Relaxed structures from a DFT study of In on W's site at the 1/2⟨111⟩ screw dislocation in W (Im-3m)

They can include metastable forms and reference structures, such as a clean host or a free molecule. Learned potentials proposed many of the starting structures, and made any amorphous part.

The defect in the dipole's cell (InW692), relaxed in PBEsol with the first 510 atoms held:
693
Lattice="27.0911 -24.573 1.3645 27.0911 24.573 -1.3645 0 0 8.1959" pbc="T T T"
W 27.739 21.22 -1.048
W 14.846 12.286 -0.56
W 38.057 12.286 -0.622
W 18.725 10.058 -0.394
W 34.188 10.056 -0.444
W 18.725 14.513 -0.394
W 34.188 14.516 -0.444
W 18.73 5.598 -0.292
W 22.596 7.825 -0.271
W 30.321 7.82 -0.297
W 26.46 10.053 -0.285
W 22.595 12.285 -0.315
W 30.324 12.285 -0.341
W 26.46 14.517 -0.285
W 22.596 16.746 -0.27
W 30.321 16.75 -0.297
W 30.312 3.35 -0.165
W 26.457 5.587 -0.202
W 26.457 18.983 -0.201
W 30.312 21.222 -0.164
W 18.73 1.13 -0.056
W 9.648 3.382 -0.082
W 22.593 3.359 -0.137
W 26.447 1.117 -0.048
W 26.448 23.455 -0.047
W 9.663 7.834 0.073
W 18.719 -3.354 0.215
W 14.889 -1.138 0.218
W 13.558 5.616 0.33
W 13.552 10.061 0.293
W 4.501 -1.111 0.377
W 36.767 14.515 0.355
W 14.84 -5.6 0.491
W 8.349 1.134 0.536
W 17.436 7.83 0.506
W 32.897 7.823 0.546
W 17.432 12.285 0.46
W 32.9 12.285 0.502
W 32.897 16.749 0.546
W 38.052 -10.062 0.614
W 4.494 3.365 0.618
W 21.306 10.056 0.584
W 29.036 10.053 0.603
W 25.172 12.285 0.616
W 21.306 14.514 0.584
W 29.035 14.518 0.603
W 13.577 1.143 0.677
W 17.444 3.369 0.681
W 21.307 5.595 0.679
W 29.031 5.586 0.688
W 25.172 7.822 0.658
W 25.172 16.748 0.659
W 29.031 18.985 0.689
W 10.966 -7.831 0.756
W 10.956 -3.378 0.835
W 25.167 3.355 0.781
W 25.166 21.217 0.783
W 21.302 1.125 0.865
W 29.02 1.113 0.852
W 8.365 5.604 0.854
W 7.092 -5.594 1.009
W 29.011 -3.359 1.044
W 17.446 -1.116 1.026
W 25.157 -1.118 0.955
W 25.147 -18.984 1.107
W 25.147 -5.588 1.108
W 21.292 -3.351 1.072
W 12.257 3.415 1.137
W 12.257 7.837 1.137
W 32.874 -18.973 1.198
W 29.008 -16.746 1.177
W 25.144 -14.517 1.191
W 21.28 -12.286 1.248
W 29.009 -12.286 1.222
W 25.144 -10.054 1.192
W 21.283 -7.821 1.204
W 29.009 -7.825 1.177
W 32.874 -5.599 1.199
W 7.067 -1.116 1.246
W 32.879 -14.514 1.3
W 32.879 -10.059 1.301
W 17.422 -5.593 1.263
W 16.141 10.059 1.327
W 35.477 12.286 1.317
W 16.141 14.512 1.328
W 17.416 -10.056 1.35
W 13.556 -3.378 1.437
W 3.211 1.126 1.408
W 16.149 5.603 1.419
W 35.476 16.746 1.351
W 13.547 -12.287 1.528
W 36.758 -12.287 1.467
W 13.547 -7.831 1.515
W 20.017 7.828 1.501
W 23.884 10.054 1.53
W 31.611 10.053 1.461
W 20.015 12.285 1.454
W 27.748 12.285 1.518
W 23.884 14.516 1.531
W 31.611 14.518 1.461
W 10.935 1.141 1.594
W 7.069 3.37 1.591
W 23.882 5.591 1.617
W 31.605 5.588 1.551
W 27.747 7.82 1.56
W 27.747 16.75 1.561
W 23.882 18.98 1.618
W 31.605 18.983 1.552
W 40.643 -10.062 1.658
W 16.163 1.133 1.737
W 20.019 3.365 1.655
W 27.739 3.351 1.683
W 27.739 21.22 1.684
W 9.673 -5.6 1.781
W 23.876 1.121 1.778
W 27.728 -23.452 1.859
W 20.012 -1.111 1.896
W 27.729 -1.121 1.861
W 10.956 5.617 1.943
W 27.721 -18.98 2.021
W 27.722 -5.591 2.021
W 23.865 -3.352 1.955
W 31.585 -3.365 1.984
W 23.857 -16.751 2.078
W 31.587 -16.744 2.137
W 27.72 -14.516 2.108
W 23.856 -12.286 2.12
W 27.72 -10.055 2.108
W 23.857 -7.821 2.079
W 31.587 -7.828 2.138
W 19.999 -5.588 2.088
W 5.793 -3.355 2.058
W 16.145 -3.365 2.138
W 9.624 -1.138 2.056
W 38.057 12.286 2.11
W 31.589 -12.286 2.185
W 19.993 -10.054 2.177
W 1.929 -1.114 2.218
W 14.85 7.834 2.201
W 14.846 12.286 2.172
W 35.463 -14.513 2.311
W 16.127 -12.286 2.321
W 35.463 -10.06 2.311
W 16.128 -7.826 2.288
W 5.783 1.13 2.329
W 18.725 10.058 2.338
W 34.188 10.056 2.288
W 18.725 14.513 2.338
W 34.188 14.516 2.288
W 14.865 3.382 2.354
W 18.73 5.598 2.44
W 30.321 7.82 2.435
W 26.46 10.053 2.447
W 22.595 12.285 2.417
W 30.324 12.285 2.391
W 26.46 14.517 2.447
W 30.321 16.75 2.435
W 39.348 -12.287 2.501
W 12.256 -10.059 2.502
W 12.257 -5.603 2.502
W 12.258 -1.144 2.499
W 26.457 5.587 2.53
W 22.596 7.825 2.461
W 22.596 16.746 2.462
W 26.457 18.983 2.531
W 9.648 3.382 2.65
W 22.593 3.359 2.595
W 30.312 3.35 2.567
W 30.312 21.222 2.568
W 18.73 1.13 2.676
W 26.447 1.117 2.684
W 26.448 23.455 2.685
W 22.584 -1.114 2.787
W 30.302 -1.126 2.774
W 9.663 7.834 2.805
W 26.437 -21.217 2.856
W 8.368 -3.366 2.867
W 18.719 -3.354 2.947
W 26.438 -3.355 2.857
W 30.297 -18.976 2.959
W 26.432 -16.749 2.979
W 22.568 -14.518 3.035
W 26.432 -12.285 3.023
W 22.568 -10.053 3.035
W 26.432 -7.823 2.98
W 22.573 -5.587 2.95
W 30.297 -5.596 2.959
W 14.889 -1.138 2.95
W 13.552 10.061 3.025
W 34.168 -16.743 3.132
W 30.298 -14.515 3.054
W 18.704 -12.286 3.137
W 30.298 -10.057 3.055
W 18.707 -7.823 3.093
W 34.168 -7.831 3.133
W 4.501 -1.111 3.109
W 13.558 5.616 3.062
W 36.767 14.515 3.087
W 34.172 -12.286 3.178
W 14.84 -5.6 3.223
W 17.436 7.83 3.238
W 17.432 12.285 3.192
W 32.9 12.285 3.234
W 38.052 -14.512 3.345
W 14.837 -10.058 3.283
W 38.052 -10.062 3.346
W 8.349 1.134 3.268
W 32.897 7.823 3.278
W 21.306 10.056 3.316
W 29.036 10.053 3.335
W 25.172 12.285 3.348
W 21.306 14.514 3.316
W 29.035 14.518 3.335
W 32.897 16.749 3.278
W 13.577 1.143 3.409
W 4.494 3.365 3.35
W 17.444 3.369 3.413
W 21.307 5.595 3.411
W 29.031 5.586 3.42
W 25.172 7.822 3.39
W 25.172 16.748 3.391
W 29.031 18.985 3.421
W 10.966 -7.831 3.488
W 25.167 3.355 3.513
W 25.166 21.217 3.515
W 10.956 -3.378 3.567
W 21.302 1.125 3.597
W 29.02 1.113 3.584
W 8.365 5.604 3.586
W 7.092 -5.594 3.741
W 25.157 -1.118 3.687
W 29.011 -21.213 3.774
W 25.147 -18.984 3.839
W 25.147 -5.588 3.84
W 21.292 -3.351 3.804
W 29.011 -3.359 3.776
W 17.446 -1.116 3.758
W 32.874 -18.973 3.93
W 29.008 -16.746 3.909
W 25.144 -14.517 3.923
W 25.144 -10.054 3.924
W 21.283 -7.821 3.936
W 29.009 -7.825 3.909
W 32.874 -5.599 3.931
W 12.257 3.415 3.869
W 12.257 7.837 3.869
W 32.879 -14.514 4.032
W 21.28 -12.286 3.98
W 29.009 -12.286 3.954
W 32.879 -10.059 4.033
W 17.422 -5.593 3.995
W 7.067 -1.116 3.978
W 35.477 12.286 4.049
W 17.416 -10.056 4.082
W 3.211 1.126 4.14
W 16.141 10.059 4.059
W 16.141 14.512 4.06
W 35.476 16.746 4.083
W 36.758 -12.287 4.199
W 13.547 -7.831 4.247
W 13.556 -3.378 4.169
W 16.149 5.603 4.151
W 20.017 7.828 4.233
W 31.611 10.053 4.193
W 20.015 12.285 4.186
W 31.611 14.518 4.193
W 13.547 -12.287 4.26
W 10.935 1.141 4.326
W 7.069 3.37 4.323
W 23.882 5.591 4.349
W 31.605 5.588 4.283
W 27.747 7.82 4.292
W 23.884 10.054 4.262
W 27.748 12.285 4.25
W 23.884 14.516 4.263
W 27.747 16.75 4.293
W 31.605 18.983 4.283
W 40.643 -10.062 4.39
W 20.019 3.365 4.387
W 27.739 3.351 4.415
W 23.882 18.98 4.35
W 27.739 21.22 4.416
W 9.673 -5.6 4.513
W 16.163 1.133 4.469
W 23.876 1.121 4.51
W 27.728 -23.452 4.591
W 20.012 -1.111 4.628
W 27.729 -1.121 4.593
W 23.865 -3.352 4.687
W 31.585 -3.365 4.716
W 10.956 5.617 4.675
W 27.721 -18.98 4.753
W 23.857 -16.751 4.81
W 27.72 -14.516 4.84
W 27.72 -10.055 4.84
W 23.857 -7.821 4.811
W 19.999 -5.588 4.82
W 27.722 -5.591 4.753
W 5.793 -3.355 4.79
W 9.624 -1.138 4.788
W 38.057 12.286 4.842
W 31.587 -16.744 4.869
W 23.856 -12.286 4.852
W 31.589 -12.286 4.917
W 19.993 -10.054 4.909
W 31.587 -7.828 4.87
W 16.145 -3.365 4.87
W 14.85 7.834 4.933
W 14.846 12.286 4.904
W 35.463 -14.513 5.043
W 35.463 -10.06 5.043
W 16.128 -7.827 5.02
W 1.929 -1.114 4.95
W 34.188 10.056 5.02
W 34.188 14.516 5.02
W 16.127 -12.286 5.053
W 5.783 1.13 5.061
W 14.865 3.382 5.086
W 18.725 10.058 5.07
W 22.595 12.285 5.149
W 30.324 12.285 5.123
W 18.725 14.513 5.07
W 39.348 -12.287 5.233
W 12.256 -10.059 5.234
W 12.257 -5.603 5.234
W 12.258 -1.144 5.231
W 18.73 5.598 5.172
W 22.596 7.825 5.193
W 30.321 7.82 5.167
W 26.46 10.053 5.179
W 26.46 14.517 5.179
W 22.596 16.746 5.194
W 30.321 16.75 5.167
W 22.593 3.359 5.327
W 30.312 3.35 5.299
W 26.457 5.587 5.262
W 26.457 18.983 5.263
W 30.312 21.222 5.3
W 18.73 1.13 5.408
W 26.447 1.117 5.416
W 9.648 3.382 5.382
W 26.448 23.455 5.417
W 22.584 -1.114 5.519
W 30.302 -1.126 5.506
W 9.663 7.834 5.537
W 26.437 -21.217 5.588
W 8.368 -3.366 5.599
W 26.438 -3.355 5.589
W 30.297 -18.976 5.691
W 26.432 -16.749 5.711
W 26.432 -7.823 5.712
W 22.573 -5.587 5.682
W 30.297 -5.596 5.691
W 18.719 -3.354 5.679
W 14.889 -1.138 5.682
W 22.568 -14.518 5.767
W 30.298 -14.515 5.786
W 26.432 -12.285 5.755
W 22.568 -10.053 5.767
W 30.298 -10.057 5.786
W 18.707 -7.823 5.825
W 4.501 -1.111 5.841
W 13.558 5.616 5.794
W 13.552 10.061 5.757
W 36.767 14.515 5.819
W 34.168 -16.743 5.864
W 18.704 -12.286 5.869
W 34.172 -12.286 5.91
W 34.168 -7.831 5.865
W 17.432 12.285 5.924
W 14.837 -10.058 6.015
W 14.84 -5.6 5.955
W 8.349 1.134 6
W 17.436 7.83 5.97
W 32.897 7.823 6.01
W 21.306 10.056 6.048
W 32.9 12.285 5.966
W 21.306 14.514 6.048
W 32.897 16.749 6.01
W 38.052 -14.512 6.077
W 38.052 -10.062 6.078
W 13.577 1.143 6.141
W 4.494 3.365 6.082
W 17.444 3.369 6.145
W 21.307 5.595 6.143
W 25.172 7.822 6.122
W 29.036 10.053 6.067
W 25.172 12.285 6.08
W 29.035 14.518 6.067
W 25.172 16.748 6.123
W 10.966 -7.831 6.22
W 25.167 3.355 6.245
W 29.031 5.586 6.152
W 29.031 18.985 6.153
W 25.166 21.217 6.247
W 10.956 -3.378 6.299
W 21.302 1.125 6.329
W 29.02 1.113 6.316
W 8.365 5.604 6.318
W 25.157 -1.118 6.419
W 29.011 -21.213 6.506
W 7.092 -5.594 6.473
W 21.292 -3.351 6.536
W 29.011 -3.359 6.508
W 17.446 -1.116 6.49
W 25.147 -18.984 6.571
W 29.008 -16.746 6.641
W 29.009 -7.825 6.641
W 25.147 -5.588 6.572
W 12.257 3.415 6.601
W 12.257 7.837 6.601
W 32.874 -18.973 6.662
W 25.144 -14.517 6.655
W 21.28 -12.286 6.712
W 29.009 -12.286 6.686
W 25.144 -10.054 6.655
W 21.283 -7.821 6.668
W 17.422 -5.593 6.727
W 32.874 -5.599 6.663
W 7.067 -1.116 6.71
W 32.879 -14.514 6.764
W 17.416 -10.056 6.814
W 32.879 -10.059 6.765
W 16.141 10.059 6.791
W 35.477 12.286 6.781
W 16.141 14.512 6.792
W 35.476 16.746 6.815
W 36.758 -12.287 6.931
W 13.556 -3.378 6.901
W 3.211 1.126 6.872
W 16.149 5.603 6.883
W 31.611 10.053 6.925
W 20.015 12.285 6.918
W 31.611 14.518 6.926
W 13.547 -12.287 6.992
W 13.547 -7.831 6.979
W 31.605 5.588 7.015
W 20.017 7.828 6.965
W 27.747 7.82 7.024
W 23.884 10.054 6.994
W 27.748 12.285 6.982
W 23.884 14.516 6.995
W 27.747 16.75 7.025
W 31.605 18.983 7.016
W 40.643 -10.062 7.122
W 10.935 1.141 7.058
W 7.069 3.37 7.055
W 20.019 3.365 7.119
W 27.739 3.351 7.147
W 23.882 5.591 7.081
W 23.882 18.98 7.082
W 9.673 -5.6 7.245
W 16.163 1.133 7.201
W 23.876 1.121 7.242
W 27.728 -23.452 7.323
W 27.729 -1.121 7.325
W 23.865 -3.352 7.419
W 31.585 -3.365 7.448
W 20.012 -1.111 7.36
W 10.956 5.617 7.407
W 27.721 -18.98 7.485
W 23.857 -16.751 7.542
W 23.857 -7.821 7.543
W 27.722 -5.591 7.485
W 5.793 -3.355 7.522
W 9.624 -1.138 7.52
W 31.587 -16.744 7.601
W 27.72 -14.516 7.572
W 23.856 -12.286 7.584
W 31.589 -12.286 7.649
W 19.993 -10.054 7.641
W 27.72 -10.055 7.572
W 31.587 -7.828 7.602
W 19.999 -5.588 7.552
W 16.145 -3.365 7.602
W 1.929 -1.114 7.682
W 14.85 7.834 7.665
W 35.463 -14.513 7.775
W 16.127 -12.286 7.785
W 35.463 -10.06 7.775
W 16.128 -7.827 7.752
W 5.783 1.13 7.793
W 14.865 3.382 7.819
W 39.348 -12.287 7.966
W 12.256 -10.059 7.966
W 12.257 -5.603 7.966
W 12.258 -1.144 7.963
W 30.302 -1.126 8.238
W 26.437 -21.217 8.32
W 8.368 -3.366 8.331
W 26.438 -3.355 8.321
W 22.584 -1.114 8.251
W 30.297 -18.976 8.423
W 26.432 -16.749 8.443
W 26.432 -7.823 8.444
W 22.573 -5.587 8.414
W 30.297 -5.596 8.423
W 22.568 -14.518 8.499
W 30.298 -14.515 8.518
W 26.432 -12.285 8.487
W 22.568 -10.053 8.499
W 30.298 -10.057 8.519
W 34.168 -16.743 8.596
W 18.704 -12.286 8.601
W 34.172 -12.286 8.642
W 18.707 -7.823 8.557
W 34.168 -7.831 8.597
W 14.837 -10.058 8.748
W 38.052 -14.512 8.809
W 29.011 -21.213 9.238
W 44.52 5.605 -0.094
W 40.613 3.4 0.133
W 34.158 -3.371 0.227
W 38.012 -1.153 0.236
W 40.638 7.83 0.158
W 47.109 -3.366 0.281
W 43.227 -1.096 0.317
W 50.969 -1.123 0.41
W 36.763 5.599 0.427
W 36.766 10.058 0.358
W 47.121 1.112 0.529
W 38.043 -5.622 0.576
W 36.704 1.132 0.695
W 32.883 3.354 0.694
W 47.094 5.594 0.725
W 21.308 18.976 0.676
W 41.941 -7.834 0.83
W 43.233 3.37 0.778
W 43.219 7.828 0.93
W 41.955 -3.384 0.967
W 32.872 -1.132 0.964
W 45.821 -5.6 1.065
W 39.347 10.059 1.141
W 21.284 -16.749 1.204
W 49.683 -3.36 1.226
W 39.3 1.146 1.241
W 39.345 5.607 1.156
W 36.735 -3.386 1.284
W 45.824 -1.135 1.297
W 17.415 -14.515 1.352
W 36.753 -7.836 1.437
W 49.681 1.113 1.421
W 35.476 7.827 1.356
W 35.455 3.365 1.509
W 20.018 16.743 1.5
W 45.818 3.365 1.587
W 40.646 -5.617 1.687
W 31.592 1.111 1.745
W 41.96 1.169 1.652
W 44.527 -7.832 1.866
W 35.435 -1.136 1.906
W 41.931 5.608 1.879
W 41.928 10.057 1.923
W 23.869 -21.22 1.955
W 44.529 -3.362 2.021
W 40.653 -1.15 1.964
W 38.057 7.831 2.135
W 19.993 -14.517 2.178
W 35.454 -5.605 2.218
W 48.395 -1.127 2.223
W 38.035 3.38 2.232
W 52.249 1.117 2.32
W 44.547 1.118 2.383
W 48.388 3.35 2.436
W 34.182 5.592 2.381
W 39.347 -7.84 2.5
W 39.347 -3.415 2.496
W 34.155 1.115 2.615
W 44.511 5.592 2.632
W 43.241 -5.606 2.774
W 40.631 3.39 2.848
W 40.636 7.83 2.89
W 22.575 -18.985 2.95
W 34.158 -3.371 2.959
W 47.109 -3.368 3.014
W 38.019 -1.148 2.962
W 18.709 -16.744 3.095
W 43.259 -1.154 3.06
W 50.969 -1.124 3.143
W 36.767 10.057 3.09
W 36.763 5.601 3.16
W 38.044 -5.62 3.307
W 47.101 1.111 3.26
W 36.715 1.137 3.427
W 32.883 3.354 3.427
W 21.308 18.975 3.408
W 43.243 3.373 3.514
W 47.092 5.594 3.457
W 41.941 -7.835 3.562
W 41.951 -3.394 3.691
W 32.873 -1.131 3.697
W 43.219 7.828 3.663
W 45.822 -5.602 3.795
W 21.285 -16.749 3.936
W 39.351 5.593 3.896
W 39.348 10.059 3.874
W 36.735 -3.387 4.013
W 49.683 -3.361 3.958
W 45.828 -1.135 4.022
W 39.329 1.134 3.958
W 17.415 -14.513 4.083
W 35.476 7.826 4.088
W 36.754 -7.835 4.168
W 41.997 1.104 4.245
W 49.68 1.113 4.151
W 35.458 3.363 4.242
W 20.018 16.742 4.232
W 45.823 3.355 4.307
W 40.646 -5.621 4.42
W 31.591 1.111 4.476
W 44.527 -7.832 4.598
W 35.436 -1.136 4.635
W 41.929 5.604 4.603
W 23.868 -21.22 4.687
W 40.65 -1.183 4.679
W 41.928 10.057 4.654
W 44.537 -3.375 4.761
W 19.993 -14.516 4.911
W 38.058 7.83 4.864
W 35.453 -5.606 4.951
W 48.394 -1.127 4.956
W 38.046 3.379 4.956
W 44.539 1.11 5.12
W 52.248 1.117 5.052
W 34.183 5.592 5.113
W 39.347 -7.84 5.232
W 39.337 -3.424 5.227
W 48.389 3.352 5.168
W 34.152 1.116 5.346
W 44.522 5.608 5.363
W 43.239 -5.605 5.507
W 40.667 3.335 5.591
W 40.638 7.83 5.623
W 22.574 -18.985 5.682
W 34.158 -3.371 5.69
W 47.109 -3.365 5.746
W 38.012 -1.152 5.689
W 18.709 -16.743 5.825
W 43.258 -1.174 5.775
W 36.767 10.056 5.823
W 50.968 -1.123 5.874
W 36.765 5.599 5.891
W 38.044 -5.621 6.04
W 47.116 1.111 5.986
W 21.307 18.976 6.14
W 36.703 1.135 6.158
W 32.882 3.354 6.159
W 43.291 3.415 6.22
W 47.095 5.595 6.187
W 41.941 -7.836 6.294
W 41.948 -3.395 6.428
W 32.872 -1.132 6.429
W 43.219 7.828 6.393
W 45.82 -5.599 6.528
W 39.35 5.603 6.613
W 39.347 10.059 6.606
W 21.285 -16.748 6.668
W 36.733 -3.386 6.746
W 49.684 -3.361 6.69
W 39.283 1.123 6.697
W 17.416 -14.513 6.817
W 45.823 -1.133 6.758
W 35.476 7.825 6.82
W 36.753 -7.836 6.901
W 49.677 1.113 6.884
In 42 1.15 7.046
W 35.456 3.364 6.972
W 45.837 3.37 7.045
W 20.017 16.744 6.963
W 40.647 -5.619 7.153
W 31.59 1.111 7.208
W 44.527 -7.831 7.33
W 41.93 5.602 7.338
W 23.867 -21.221 7.418
W 40.619 -1.188 7.422
W 35.435 -1.138 7.369
W 41.928 10.058 7.386
W 44.536 -3.368 7.5
W 19.994 -14.516 7.643
W 38.058 7.829 7.597
W 35.454 -5.605 7.683
W 48.394 -1.127 7.689
W 38.033 3.377 7.692
W 52.25 1.117 7.784
W 34.182 5.592 7.845
W 44.606 1.138 7.873
W 48.39 3.353 7.902
W 39.347 -7.841 7.964
W 39.338 -3.427 7.96
W 34.154 1.115 8.078
W 43.24 -5.604 8.239
W 22.576 -18.984 8.414
W 18.708 -16.747 8.559
